Relaxed surfaces of Cu2CdGeSe4 (I-4)

Miller indices refer to the conventional cell with roughly a = 5.7 Å, c = 11.4 Å. A slab's termination, or an adsorbate's site, needn't be the most stable one. Unless it was free, the lattice is the bulk crystal's, which may come from another functional.

A (101) slab (3 Cd, 6 Cu, 3 Ge and 12 Se atoms), relaxed in r2SCAN with the first 10 atoms held:
24
Lattice="5.6939 0 0 -2.847 6.3899 0 0 0 29.0853" pbc="T T F"
Se 1.311 5.654 11.7
Cu 2.847 3.853 12.288
Se 1.519 1.959 13.061
Cu 2.847 0.024 13.562
Se -1.311 4.471 14.079
Ge 0 2.585 14.836
Se 4.175 0.791 15.408
Cd 2.847 5.145 16.111
Se 1.311 3.118 16.798
Cu 2.847 1.316 17.385
Se 1.082 4.402 7.678
Cu 2.812 5.753 8.192
Cu 2.516 3.013 8.843
Se 1.653 0.697 8.918
Ge 0.028 5.126 9.719
Se -1.481 3.329 10.365
Cd 0.056 1.247 11.011
Se -1.326 5.801 18.132
Cu 0.089 3.925 18.747
Se 4.445 1.934 19.083
Ge 0.005 0.014 19.954
Se 1.326 4.714 20.602
Cd 2.485 2.401 20.705
Se 1.114 0.607 21.888

A (102) slab (6 Cd, 12 Cu, 6 Ge and 24 Se atoms), relaxed in r2SCAN with the first 16 atoms held:
48
Lattice="5.6939 0 0 0 16.1427 0 0 0 24.7281" pbc="T T F"
Se 1.536 0.02 11.226
Cu 2.847 2.027 11.349
Cu 2.847 6.063 11.349
Cd 2.847 10.099 11.349
Se 1.328 12.252 11.325
Ge 2.847 14.134 11.349
Se 1.311 7.958 11.36
Se 1.519 4.022 11.485
Se 4.383 6.083 13.243
Se 4.175 2.172 13.342
Cd 0 0.019 13.367
Ge 0 4.055 13.367
Cu 0 8.09 13.367
Cu 0 12.126 13.367
Se 4.158 14.021 13.378
Se 4.366 10.084 13.502
Se 1.612 4 7.046
Se 1.274 11.877 7.069
Se 1.19 0.241 7.294
Ge 2.93 1.929 7.269
Se 1.321 8.009 7.39
Cd 2.304 14.082 7.745
Cu 2.441 5.989 7.865
Cu 2.428 10.049 7.919
Cu 0.19 12.107 9.144
Cd 0.114 3.996 9.183
Se 4.4 10.127 9.217
Ge 5.682 8.068 9.315
Se 4.196 1.905 9.408
Se 4.218 6.142 9.379
Se 4.361 14.059 9.441
Cu 5.654 16.141 9.359
Se 1.585 12.179 15.227
Se 1.407 8.129 15.315
Cu 2.824 1.98 15.357
Se 1.348 3.932 15.389
Ge 2.808 10.083 15.365
Se 1.504 0.001 15.483
Cu 2.916 14.225 15.462
Cd 3.095 6.021 15.62
Cu 5.3 8.118 16.827
Cu 5.235 4.006 16.931
Cd 5.272 12.243 16.879
Se 4.186 1.99 17.313
Se 4.01 10.021 17.409
Ge 0.054 0.154 17.537
Se 4.133 14.435 17.501
Se 4.647 6.084 17.683

A (213) slab (5 Cd, 10 Cu, 5 Ge and 20 Se atoms), relaxed in r2SCAN with the first 15 atoms held:
40
Lattice="6.9954 0 0 2.3173 12.5193 0 0 0 24.5407" pbc="T T F"
Ge 4.678 6.903 10.468
Se 6.949 11.161 10.718
Cd 8.176 8.845 10.997
Se 1.171 0.395 11.425
Cu 4.678 10.788 11.527
Se 4.617 2.236 11.719
Cu 5.859 0.21 12.056
Se 1.341 4.319 12.246
Ge 2.361 2.153 12.586
Se 4.632 6.41 12.835
Cd 5.859 4.095 13.115
Se 8.167 8.164 13.543
Cu 2.361 6.037 13.645
Se 4.617 10.005 13.837
Cu 5.859 7.979 14.174
Se 5.944 10.361 6.895
Se 2.358 11.781 7.5
Se 3.833 1.455 7.991
Cu 6.422 8.596 8.2
Cu 3.988 10.244 8.182
Ge 7.126 11.84 8.361
Se 6.997 3.424 8.675
Cd 1.307 1.201 8.788
Se 3.608 5.27 9.125
Cu 4.79 3.152 9.417
Se 6.951 6.931 9.642
Cu 1.426 4.786 9.877
Se 3.657 9.085 10.172
Se 8.343 12.118 14.382
Ge 2.353 9.931 14.767
Cd 5.831 11.975 14.871
Se 2.352 1.753 15.004
Cu 7.025 1.538 15.217
Se 5.856 3.477 15.71
Cu 3.574 3.632 15.756
Se 2.152 5.41 15.979
Se 6.102 7.417 16.532
Cd 3.572 7.421 16.772
Se 2.405 9.707 17.051
Ge 6.953 5.232 17.214

A (110) slab (3 Cd, 6 Cu, 3 Ge and 12 Se atoms), relaxed in r2SCAN with the first 8 atoms held:
24
Lattice="6.9954 0 0 -2.3609 6.585 0 0 0 24.6052" pbc="T T F"
Cu 3.498 0 11.229
Se 3.337 2.395 11.241
Cd -1.18 3.293 11.229
Se -1.171 5.928 11.216
Se 2.364 5.706 13.095
Cu 0 0 13.242
Ge 2.317 3.293 13.242
Se 0.061 2.434 13.389
Se 3.36 2.781 6.892
Se -1.366 5.667 7.31
Cd 3.247 0.417 7.704
Cu 5.358 3.357 7.869
Se 0.107 2.413 9.078
Cu 2.506 3.209 9.05
Ge 4.607 6.581 9.217
Se 2.382 5.672 9.381
Se 3.537 2.63 15.213
Se -1.347 5.724 15.242
Cu -1.111 3.34 15.305
Cd 1.177 6.551 15.323
Cu 1.958 3.617 16.721
Ge 6.905 0.179 17.121
Se -0.062 2.555 17.311
Se 2.385 5.789 17.553

A (112) slab (4 Cd, 8 Cu, 4 Ge and 16 Se atoms), relaxed in r2SCAN with the first 16 atoms held:
32
Lattice="6.9954 0 0 0 8.0524 0 0 0 25.1554" pbc="T T F"
Se 4.632 0.147 10.501
Se 4.617 3.879 10.522
Se 1.341 6.027 10.483
Se 1.171 2.026 10.723
Cu 2.361 0 11.38
Cu 5.859 2.013 11.38
Ge 2.361 4.026 11.38
Cd 5.859 6.039 11.38
Se 6.019 2.001 13.775
Se 2.314 4.173 13.794
Se 2.3 7.905 13.815
Se 5.85 6.052 14.016
Ge 0.044 0 14.673
Cd 3.541 2.013 14.673
Cu 0.044 4.026 14.673
Cu 3.541 6.039 14.673
Se 3.703 1.997 7.152
Se 6.895 7.921 7.248
Se 6.88 4.243 7.285
Se 3.484 6.092 7.31
Cd 1.171 2.096 7.991
Cu 4.666 4.083 8.035
Cu 1.182 6.036 8.043
Ge 4.65 8.046 8.065
Se 0.035 0.1 17.1
Se 6.828 3.826 17.094
Se 3.785 5.91 17.113
Se 3.573 2.023 17.363
Cu 1.288 2.066 17.379
Cd 1.274 5.883 17.367
Cu 4.692 8.04 17.355
Ge 4.729 3.984 18.463

A (101) slab (6 Cd, 12 Cu, 6 Ge and 24 Se atoms), relaxed in r2SCAN with the first 22 atoms held:
48
Lattice="6.9954 0 0 -2.3609 10.4021 0 0 0 29.6726" pbc="T T F"
Se -0.047 1.703 11.7
Se 2.271 6.904 11.7
Cu 4.678 1.032 12.288
Cu 0 6.233 12.288
Se 3.489 3.017 13.061
Se -1.19 8.218 13.061
Cu 1.18 2.591 13.562
Cu 3.498 7.792 13.562
Se -0.061 4.579 14.079
Se 2.256 9.78 14.079
Ge 4.678 4.149 14.836
Ge 0 9.35 14.836
Se 1.341 1.065 15.408
Se 3.658 6.266 15.408
Cd 5.859 0.507 16.111
Cd 1.18 5.708 16.111
Se 4.632 2.735 16.798
Se -0.047 7.936 16.798
Cu 2.361 2.065 17.385
Cu 4.678 7.266 17.385
Se 1.171 4.049 18.159
Se 3.489 9.25 18.159
Se 5.765 2.4 7.831
Se 1.152 7.524 7.79
Cu 6.389 0.286 8.265
Se 2.193 3.526 8.846
Se 4.512 8.584 8.93
Cu 3.795 1.828 8.996
Cu -0.721 6.953 8.966
Ge 0.014 3.135 9.718
Ge 2.205 8.269 9.669
Se -1.075 5.195 10.426
Se 1.258 10.4 10.422
Cd 3.368 4.636 10.889
Cd -1.265 9.853 10.911
Cu 5.869 3.526 18.709
Cu 1.208 8.782 18.664
Se 4.575 5.559 19.11
Se 2.292 0.379 19.152
Ge 0.002 0.093 19.899
Ge 2.323 5.113 19.959
Se 1.148 7.184 20.483
Se 6.094 2.142 20.649
Cd 3.511 2.005 20.731
Cd -1.479 7.099 20.898
Cu 2.827 8.268 21.506
Se 2.454 3.982 21.973
Se 4.751 9.284 22.045

A (123) slab (5 Cd, 10 Cu, 5 Ge and 20 Se atoms), relaxed in r2SCAN with the first 15 atoms held:
40
Lattice="6.9954 0 0 -2.3173 12.5193 0 0 0 24.7728" pbc="T T F"
Se 0.105 5.984 10.627
Cu 2.361 1.732 10.896
Se 3.381 3.922 11.23
Cu 3.541 12.309 11.425
Se 0.09 1.821 11.783
Ge 0.044 10.367 11.955
Se 1.233 12.47 12.063
Cd 3.541 8.424 12.484
Se 4.783 10.734 12.744
Cu 0.044 6.482 13.014
Se 1.064 8.673 13.347
Cu 3.541 4.54 13.543
Se 4.768 6.571 13.9
Ge 0.044 2.598 14.073
Se 1.233 4.701 14.181
Ge 4.688 0.843 7.248
Se 2.4 5.095 7.512
Se 5.816 2.987 7.676
Cu 1.122 3.202 7.757
Se 2.505 1.425 8.485
Cd -1.194 11.863 8.801
Se 3.28 11.79 9.06
Cu 2.353 9.682 9.357
Se 0.019 9.682 9.61
Ge 2.343 5.585 9.751
Cu -1.183 7.702 9.821
Se 3.519 7.742 9.898
Cd 5.838 3.625 10.204
Cd 3.357 0.331 14.727
Se 4.715 2.778 14.681
Cu 4.61 11.307 15.175
Se 0.945 1.002 15.571
Cu 1.149 9.437 15.702
Ge 4.643 7.598 16.129
Se 2.47 11.331 16.173
Cu 5.05 4.29 16.308
Cd 0.845 5.948 16.414
Se -1.155 9.615 16.403
Se 2.437 7.865 17.031
Se 5.568 5.981 17.692

A (111) slab (6 Cd, 12 Cu, 6 Ge and 24 Se atoms), relaxed in r2SCAN with the first 19 atoms held:
48
Lattice="8.0524 0 0 -4.0262 12.129 0 0 0 25.4115" pbc="T T F"
Cu 2.013 2.03 10.626
Cd 6.039 2.03 10.626
Se 2.026 9.567 10.988
Se -2.026 9.469 11.265
Cu 0 10.793 11.575
Ge 4.026 10.793 11.575
Se -0.147 6.007 12.012
Se 4.173 5.998 12.036
Cu -2.013 7.426 12.525
Cd 2.013 7.426 12.525
Se 2.026 2.834 12.887
Se 6.027 2.736 13.164
Cu 0 4.06 13.474
Ge 4.026 4.06 13.474
Se 0.147 11.395 13.934
Se 3.879 11.403 13.911
Cd 2.013 0.693 14.424
Cu 6.039 0.693 14.424
Se -2.001 8.23 14.786
Se -1.947 10.723 7.169
Se 2.019 10.599 7.298
Se 3.771 7.149 8.146
Ge 0.037 11.538 8.093
Cu 4.066 11.378 8.186
Se 0.121 7.218 8.27
Cu 2.029 8.599 8.736
Cd -2.168 8.453 8.76
Se 6.063 4.152 9.051
Se 1.957 3.986 9.213
Cu 3.96 5.327 9.626
Ge 0.025 5.303 9.675
Se 3.877 0.584 10.149
Se 0.151 0.588 10.162
Se 2.081 8.192 15.07
Ge 0.017 9.44 15.366
Cu 4.121 9.608 15.587
Cu 1.949 6.001 15.739
Se 3.904 4.66 15.84
Cd -1.855 5.913 15.845
Se 0.213 4.472 15.871
Se 6.147 1.466 16.738
Cu 4.023 2.444 16.693
Se 1.999 1.33 17.02
Cu -2.208 11.184 17.479
Se -0.135 9.988 17.641
Cd 2.244 11.16 17.581
Ge 0.027 2.756 17.735
Se 4.218 9.639 17.952

A (111) slab (6 Cd, 12 Cu, 6 Ge and 24 Se atoms), relaxed in r2SCAN with the first 20 atoms held:
48
Lattice="8.0524 0 0 -4.0262 12.129 0 0 0 25.3371" pbc="T T F"
Cu 0 6.733 10.551
Ge 4.026 6.733 10.551
Se -0.147 1.947 10.988
Se 4.173 1.939 11.012
Cd 2.013 3.366 11.501
Cu 6.039 3.366 11.501
Se -2.001 10.903 11.863
Se 2.001 10.806 12.141
Cu 0 0 12.45
Ge 4.026 0 12.45
Se 0.147 7.335 12.911
Se 3.879 7.343 12.887
Cd -2.013 8.763 13.4
Cu 2.013 8.763 13.4
Se 6.052 4.171 13.762
Se 2.001 4.073 14.039
Ge 0 5.396 14.349
Cu 4.026 5.396 14.349
Se 0.147 0.602 14.81
Se 3.879 0.61 14.786
Se 3.801 2.952 6.957
Se 0.154 3.113 7.291
Se 6.071 0.055 8.038
Cd 5.836 3.939 8.069
Cu 2.166 3.994 8.18
Se -2.056 12.006 8.238
Cu 3.962 1.238 8.583
Ge 0.027 1.174 8.672
Se -0.185 8.572 9.112
Se 4.175 8.634 9.15
Cd 1.903 10.014 9.543
Cu -1.943 10.032 9.574
Se 2.011 5.515 9.935
Se 6.028 5.406 10.234
Cu 1.964 2.028 15.334
Cd 6.074 2.041 15.378
Se 2.112 9.636 15.69
Cu -0.04 10.555 15.658
Se -2.075 9.458 15.983
Cu -2.066 7.241 16.612
Cd 2.086 7.281 16.607
Se 4.165 5.787 16.74
Se -0.127 5.896 16.724
Ge 4.052 11.015 16.665
Cu -0.085 3.618 17.514
Se 1.958 2.459 17.668
Se 5.941 2.514 17.977
Ge 3.891 3.795 18.162

A (215) slab (6 Cd, 12 Cu, 6 Ge and 24 Se atoms), relaxed in r2SCAN with the first 19 atoms held:
48
Lattice="10.6667 0 0 -3.068 10.2159 0 0 0 24.2245" pbc="T T F"
Ge 1.548 2.022 10.227
Se 2.997 8.042 10.594
Cu 0.774 8.945 10.652
Se 5.377 4.906 10.829
Cu 3.068 5.652 11.078
Se 7.797 1.384 11.253
Cd 5.362 2.359 11.503
Se 6.767 8.275 11.634
Ge 4.588 9.282 11.929
Se 9.105 5.086 12.296
Cu 6.882 5.989 12.354
Se 0.818 1.95 12.531
Cu 9.176 2.696 12.78
Se 0.17 8.644 12.955
Cd -2.265 9.619 13.205
Se 2.208 5.319 13.336
Ge 0.029 6.326 13.631
Se 4.545 2.13 13.998
Cu 2.322 3.033 14.056
Se 4.984 3.977 6.852
Se 6.833 0.711 7.347
Se 6.509 7.333 7.83
Cu 4.958 1.953 8.078
Cu 3.167 4.071 8.126
Se 8.389 3.996 8.344
Cd 4.362 8.699 8.381
Ge 6.283 5.055 8.544
Se 0.053 0.872 8.787
Cu 8.403 1.596 8.865
Se -0.623 8.07 8.973
Cu 7.806 8.741 9.35
Se 1.571 4.374 9.665
Cd -0.896 5.678 9.755
Se 3.754 1.031 9.875
Se 3.791 9.264 14.267
Cd 4.067 6.715 14.443
Se 6.322 5.581 14.734
Cu 1.232 10.038 14.701
Se 8.231 2.357 14.995
Cu 8.794 0.102 15.154
Cu 8.051 6.928 15.564
Ge 5.965 3.242 15.759
Cd -0.425 3.634 15.831
Se 7.673 9.262 15.821
Se -0.405 6.234 15.967
Ge 2.077 0.347 16.29
Se 1.883 2.661 16.495
Se 0.887 9.594 17.028

A (113) slab (8 Cd, 16 Cu, 8 Ge and 32 Se atoms), relaxed in r2SCAN with the first 24 atoms held:
64
Lattice="8.0524 0 0 4.0262 16.6372 0 0 0 25.1752" pbc="T T F"
Se 2.026 6.035 10.673
Se 6.027 5.821 10.876
Cd 2.013 3.429 11.063
Cu 6.039 3.429 11.063
Se 7.905 9.257 11.343
Se 4.173 9.239 11.361
Ge 4.026 6.857 11.755
Cu 8.052 6.857 11.755
Se 10.078 12.892 12.058
Se 6.027 12.678 12.26
Cu 6.039 10.286 12.448
Cd 10.066 10.286 12.448
Se 4.173 16.096 12.745
Se 7.905 16.114 12.728
Ge 4.026 13.714 13.14
Cu 8.052 13.714 13.14
Se 6.052 3.112 13.442
Se 2.001 2.898 13.644
Cu 2.013 0.506 13.832
Cd 6.039 0.506 13.832
Se 3.879 6.334 14.112
Se 8.2 6.316 14.129
Cu 4.026 3.934 14.524
Ge 8.052 3.934 14.524
Se 3.964 5.445 7.024
Se 8.219 5.346 7.553
Se 6.092 9.229 7.832
Se 10.047 8.806 7.966
Cd 5.941 6.66 8.202
Ge 6.967 3.5 8.274
Cu 4.555 3.665 8.325
Cu 2.228 6.412 8.298
Se 3.803 12.106 8.447
Se 8.227 12.15 8.633
Cu 3.967 9.811 8.945
Ge 8.108 9.802 8.984
Se 6.06 15.77 9.202
Se 10.043 15.561 9.265
Cd 5.915 13.117 9.567
Cu 10.138 13.184 9.62
Se 4.147 2.236 10.131
Se 7.944 2.242 10.083
Ge 8.063 16.405 10.307
Cu 12.022 16.428 10.323
Se 6.127 9.874 14.823
Se 9.984 9.669 15.023
Cu 3.994 10.762 15.259
Cu 2.065 7.252 15.397
Cd 6.028 7.288 15.356
Se 8.215 13.01 15.462
Se 3.892 13.138 15.504
Cd 6.142 14.367 16.023
Cu 10.002 14.378 16.018
Se 2.039 0.256 16.268
Ge 8.031 10.625 16.316
Se 5.998 -0.001 16.469
Cu 7.988 1.201 16.698
Se 4.145 3.261 16.848
Se 7.87 3.574 16.923
Cd 2.11 4.796 17.244
Cu 5.872 4.791 17.297
Ge 3.996 0.945 17.745
Se 2.834 7.185 17.704
Se 5.277 6.912 17.877

A (113) slab (8 Cd, 16 Cu, 8 Ge and 32 Se atoms), relaxed in r2SCAN with the first 24 atoms held:
64
Lattice="8.0524 0 0 4.0262 16.6372 0 0 0 25.1752" pbc="T T F"
Se 2.026 6.035 10.673
Se 6.027 5.821 10.876
Cd 2.013 3.429 11.063
Cu 6.039 3.429 11.063
Se 7.905 9.257 11.343
Se 4.173 9.239 11.361
Ge 4.026 6.857 11.755
Cu 8.052 6.857 11.755
Se 10.078 12.892 12.058
Se 6.027 12.678 12.26
Cu 6.039 10.286 12.448
Cd 10.066 10.286 12.448
Se 4.173 16.096 12.745
Se 7.905 16.114 12.728
Ge 4.026 13.714 13.14
Cu 8.052 13.714 13.14
Se 6.052 3.112 13.442
Se 2.001 2.898 13.644
Cu 2.013 0.506 13.832
Cd 6.039 0.506 13.832
Se 3.879 6.334 14.112
Se 8.2 6.316 14.129
Cu 4.026 3.934 14.524
Ge 8.052 3.934 14.524
Se 3.913 5.417 7.051
Se 8.181 5.316 7.506
Se 6.091 9.184 7.84
Se 10.049 8.789 7.979
Ge 6.966 3.412 8.165
Cd 5.919 6.61 8.202
Cu 4.56 3.62 8.295
Cu 2.15 6.399 8.29
Se 3.811 12.104 8.546
Se 8.223 12.138 8.614
Cu 3.975 9.8 8.955
Ge 8.104 9.789 8.977
Se 6.055 15.788 9.212
Se 10.031 15.578 9.28
Cd 5.949 13.141 9.566
Cu 10.104 13.2 9.633
Se 4.15 2.247 10.139
Se 7.937 2.268 10.079
Ge 8.059 16.425 10.309
Cu 12.019 16.465 10.318
Se 6.113 9.878 14.82
Se 9.972 9.669 15.022
Cu 3.979 10.759 15.259
Cu 2.066 7.249 15.399
Cd 6.027 7.29 15.351
Se 8.216 13.015 15.458
Se 3.889 13.142 15.5
Cd 6.137 14.372 16.005
Cu 10.003 14.385 16.016
Se 2.039 0.261 16.269
Ge 8.018 10.633 16.296
Se 5.997 0.005 16.471
Cu 7.988 1.204 16.702
Se 4.148 3.266 16.849
Se 7.873 3.578 16.925
Cd 2.113 4.8 17.243
Cu 5.875 4.794 17.301
Ge 3.997 0.947 17.743
Se 2.84 7.191 17.703
Se 5.283 6.917 17.874

A (125) slab (6 Cd, 12 Cu, 6 Ge and 24 Se atoms), relaxed in r2SCAN with the first 18 atoms held:
48
Lattice="10.6667 0 0 3.068 10.2159 0 0 0 24.4111" pbc="T T F"
Se 10.544 3.949 10.413
Ge 4.616 8.194 10.594
Se 2.326 7.453 10.827
Cu 3.842 1.271 11.02
Se 1.629 0.345 11.083
Cu 6.136 4.564 11.445
Se 3.938 3.553 11.756
Cd 8.43 7.857 11.871
Se 5.985 6.905 12.115
Ge 7.656 0.934 12.296
Se 5.365 0.193 12.529
Cu 9.95 4.227 12.722
Se 7.736 3.301 12.785
Cu 12.244 7.52 13.147
Se 10.045 6.509 13.458
Cd 0.803 0.597 13.573
Se 12.092 9.861 13.817
Ge 3.097 3.89 13.998
Se 0.662 1.316 7.22
Se 3.02 4.519 7.602
Ge 2.574 2.231 7.939
Cu 4.967 5.542 8.317
Se 5.069 7.903 8.294
Ge 9.353 5.119 8.516
Se 4.375 0.792 8.602
Cu 7.258 8.592 8.684
Cd 6.542 2.104 9.145
Se 6.939 4.601 9.155
Se 9.245 7.563 9.329
Cu 10.963 1.726 9.541
Cu 11.233 8.626 9.833
Se 8.563 0.701 10.036
Cd 2.296 4.918 10.166
Se 11.449 3.182 14.267
Se 3.342 6.331 14.4
Cu 5.579 7.51 14.402
Cu 4.46 0.31 14.878
Se 5.379 9.632 15.291
Cd 6.921 3.459 15.376
Se 4.356 2.67 15.574
Ge 8.976 7.002 15.635
Cu 7.831 0.275 15.769
Se 6.823 6.11 15.857
Cd 12.261 6.187 16.144
Cu 10.171 3.694 16.192
Se 9.009 9.272 16.327
Se 8.599 2.136 16.861
Se 10.177 5.772 17.38

A (114) slab (5 Cd, 10 Cu, 5 Ge and 20 Se atoms), relaxed in r2SCAN with the first 16 atoms held:
40
Lattice="8.0524 0 0 4.0262 9.8776 0 0 0 25.0945" pbc="T T F"
Se 10.078 5.933 10.739
Cd 2.013 3.298 10.759
Cu 6.039 3.298 10.759
Se 6.027 5.693 10.909
Ge 4.026 6.595 11.925
Cu 8.052 6.595 11.925
Se 4.173 9.009 11.868
Se 7.905 9.029 11.854
Cu 2.013 0.015 13.091
Cd 6.039 0.015 13.091
Se 6.052 2.651 13.071
Se 2.001 2.411 13.241
Se 3.879 5.747 14.185
Se 8.2 5.726 14.2
Cu 4.026 3.313 14.257
Ge 8.052 3.313 14.257
Se 3.879 5.741 7.011
Se 8.178 5.57 7.448
Ge 6.967 3.596 7.84
Cu 4.567 3.809 7.989
Cd 5.899 6.724 8.33
Se 6.076 9.334 8.318
Cu 10.181 6.539 8.401
Se 10.046 8.958 8.366
Cu 3.956 9.707 9.539
Ge 8.092 9.695 9.516
Se 7.93 2.283 9.642
Se 4.161 2.268 9.688
Se 6.052 9.178 15.388
Cd 6.023 6.537 15.544
Cu 10.122 6.488 15.581
Se 9.966 8.939 15.559
Cu 7.966 0.173 15.969
Se 4.127 2.269 16.428
Se 7.868 2.535 16.548
Ge 7.982 9.709 16.934
Cd 2.094 3.722 17.075
Cu 5.871 3.697 17.082
Se 2.838 6.03 17.837
Se 5.284 5.721 17.958

A (321) slab (7 Cd, 14 Cu, 7 Ge and 28 Se atoms), relaxed in r2SCAN with the first 22 atoms held:
56
Lattice="6.9954 0 0 2.4045 16.9477 0 0 0 25.1406" pbc="T T F"
Cu 5.859 5.918 10.71
Se 2.451 13.612 10.67
Se 3.55 6.554 10.878
Ge 2.404 15.991 11.101
Se 7.144 16.86 11.162
Cd 3.541 9.116 11.492
Se 8.059 9.992 11.693
Cu 4.678 2.242 11.883
Se 2.407 3.061 12.235
Cu 8.219 12.315 12.274
Se 5.911 12.95 12.443
Ge 2.361 5.44 12.665
Se 7.1 6.309 12.726
Cd 5.902 15.513 13.056
Se 3.425 16.388 13.257
Cu 7.039 8.638 13.448
Cu 1.18 1.764 13.839
Se 4.768 9.457 13.799
Se 5.868 2.399 14.007
Ge 4.722 11.836 14.23
Se 2.466 12.705 14.291
Cd 5.859 4.962 14.621
Se 4.318 0.924 7.269
Se 8.095 10.572 7.705
Se 2.261 4.14 7.915
Ge 4.425 3.148 8.069
Se 5.587 14.189 8.21
Cu 6.248 0.35 8.264
Cu 3.185 10.332 8.47
Cd 7.722 12.996 8.787
Se 6.862 7.131 8.885
Cu 6.249 16.263 9.035
Cu 1.906 6.044 9.23
Se 1.232 0.128 9.353
Ge 7.078 9.391 9.537
Se 4.961 10.59 9.791
Cd 1.138 2.759 9.894
Se 5.605 3.579 10.127
Cu 4.894 13.095 10.201
Se 3.387 5.851 14.805
Cu 2.591 15.081 15.185
Se 7.166 15.908 15.361
Cu 3.808 8.116 15.574
Se 1.368 8.706 15.561
Cd 7.848 11.24 15.685
Ge 4.624 1.35 15.83
Se 2.329 2.119 15.938
Cu 1.924 4.442 16.029
Cu 5.409 14.731 16.297
Se 5.631 12.32 16.351
Ge 6.703 7.549 16.813
Se 6.99 5.239 17.052
Cd 0.667 0.468 17.292
Se 3.408 14.951 17.406
Se 4.871 8.511 17.655
Se 5.629 1.964 17.817

A (103) slab (4 Cd, 8 Cu, 4 Ge and 16 Se atoms), relaxed in r2SCAN with the first 13 atoms held:
32
Lattice="5.6939 0 0 -2.847 10.2797 0 0 0 26.5399" pbc="T T F"
Se -1.328 9.069 10.883
Cu 2.847 0.818 11.151
Se 1.311 2.674 11.534
Cd 2.847 4.775 11.943
Se 1.328 6.892 12.342
Ge 2.847 8.732 12.735
Se 4.383 0.466 13.013
Cu 0 2.41 13.527
Se 4.366 4.339 14.052
Cu 0 6.367 14.319
Se -1.536 8.223 14.703
Cd 2.847 0.045 15.112
Se 1.328 2.161 15.511
Se 1.005 3.623 7.481
Se 1.145 7.306 8.004
Cu 2.695 2.368 8.155
Cu 2.348 5.337 8.514
Cd 2.516 9.043 9.081
Se 4.271 1.239 9.244
Ge -0.054 3.218 9.569
Se -1.385 5.244 9.834
Cu 0.198 7.141 10.173
Ge 2.883 3.942 15.918
Se 1.656 6.046 16.126
Cu 2.964 7.971 16.817
Se 1.509 9.898 17.253
Cu -0.03 1.748 17.518
Cd -0.333 5.714 17.689
Se 4.051 3.511 17.959
Ge -0.456 9.784 18.562
Se -1.496 7.719 18.883
Se 1.359 1.268 19.447

A (323) slab (7 Cd, 14 Cu, 7 Ge and 28 Se atoms), relaxed in r2SCAN with the first 22 atoms held:
56
Lattice="10.6667 0 0 -4.6164 11.9169 0 0 0 24.4566" pbc="T T F"
Cu 3.785 5.573 10.336
Cu -0.029 6.842 10.701
Se 0.721 9.163 10.684
Se -3.016 10.605 10.868
Cd 6.824 8.11 11.066
Se 3.852 11.628 11.143
Ge 3.011 9.379 11.43
Se 4.408 1.045 11.567
Cu -0.803 10.648 11.795
Se 0.749 2.321 12.143
Cu 0 0 12.16
Se 7.679 3.763 12.327
Cd 6.853 1.269 12.525
Se 3.881 4.787 12.602
Ge 3.039 2.538 12.889
Se -0.18 6.121 13.026
Cu -0.774 3.807 13.254
Cu 6.079 5.075 13.619
Se 6.828 7.397 13.602
Se 3.091 8.839 13.786
Cd 2.265 6.344 13.984
Se -0.707 9.862 14.061
Se -1.742 9.929 7.149
Se 5.468 11.347 7.452
Se 6.294 0.742 7.884
Se 2.449 1.635 8.233
Cu -2.183 8.008 8.216
Cd 0.443 10.564 8.479
Ge -3.074 11.397 8.529
Cu 4.82 9.564 8.639
Se 9 2.862 8.679
Cu 8.44 0.528 8.844
Se 5.31 4.201 9.068
Cu 4.664 1.85 9.188
Se 1.599 5.698 9.41
Cd 0.828 3.27 9.592
Se -2.219 6.453 9.824
Ge 7.495 4.175 9.929
Se 4.359 7.902 10.1
Ge -1.531 7.597 14.383
Cu 1.526 10.412 14.53
Se 5.678 11.174 14.496
Cd -2.516 11.511 14.829
Cu 5.305 8.795 14.891
Se 6.886 0.61 15.139
Se 3.052 2 15.264
Cu 5.345 2.249 15.59
Se -0.716 2.993 15.568
Cu 1.515 3.689 15.922
Se 5.95 4.448 16.025
Ge 9.164 0.652 16.273
Cd 8.508 4.946 16.372
Se 2.178 5.795 16.631
Ge 4.482 6.207 16.671
Se -1.311 7.308 16.677
Se 5.212 8.242 17.207
